Relaxed surfaces of BC2TmY (I4mm)

Miller indices refer to the conventional cell with roughly a = 3.6 Å, c = 11.0 Å. A slab's termination, or an adsorbate's site, needn't be the most stable one. Unless it was free, the lattice is the bulk crystal's, which may come from another functional.

A (110) slab with N added as an adsorbate (B3C6NTm3Y3), relaxed in RPBE with the first 10 atoms held:
16
Lattice="5.1091 0 0 -2.5546 5.5445 0 0 0 20.4091" pbc="T T F"
B 0 0.01 6.4
C 0 1.508 6.39
Y 2.555 1.694 6.439
C 2.555 4.055 6.432
Tm 0 3.83 6.541
C 2.555 1.483 8.955
Y 0 1.586 8.955
Tm 2.555 3.834 8.955
C 0 3.998 8.955
B 0 5.518 8.955
C 2.565 4.132 11.346
B 0.004 0.033 11.439
Tm 0.01 3.997 11.394
C -0.007 1.545 11.568
Y 2.496 1.879 11.738
N 0.349 2.282 12.689

A (110) slab with N added as an adsorbate (B3C6NTm3Y3), relaxed in RPBE with the first 10 atoms held:
16
Lattice="5.1091 0 0 -2.5546 5.5445 0 0 0 20.4091" pbc="T T F"
B 0 0.01 6.4
C 0 1.508 6.39
Y 2.555 1.694 6.439
C 2.555 4.055 6.432
Tm 0 3.83 6.541
C 2.555 1.483 8.955
Y 0 1.586 8.955
Tm 2.555 3.834 8.955
C 0 3.998 8.955
B 0 5.518 8.955
C 2.555 4.168 11.349
Tm 0 4.067 11.37
B 0 0.068 11.46
C 0 1.577 11.565
Y 2.555 1.962 11.841
N 0 2.351 12.703

A (110) slab with N added as an adsorbate (B3C6NTm3Y3), relaxed in RPBE with the first 10 atoms held:
16
Lattice="5.1091 0 0 -2.5546 5.5445 0 0 0 20.4091" pbc="T T F"
B 0 0.01 6.4
C 0 1.508 6.39
Y 2.555 1.694 6.439
C 2.555 4.055 6.432
Tm 0 3.83 6.541
C 2.555 1.483 8.955
Y 0 1.586 8.955
Tm 2.555 3.834 8.955
C 0 3.998 8.955
B 0 5.518 8.955
C -0.196 1.628 11.438
Tm 0.217 3.839 11.398
Y 2.478 1.564 11.598
B 0.01 0.175 11.712
C 2.563 4.122 11.698
N -1.375 5.012 12.25
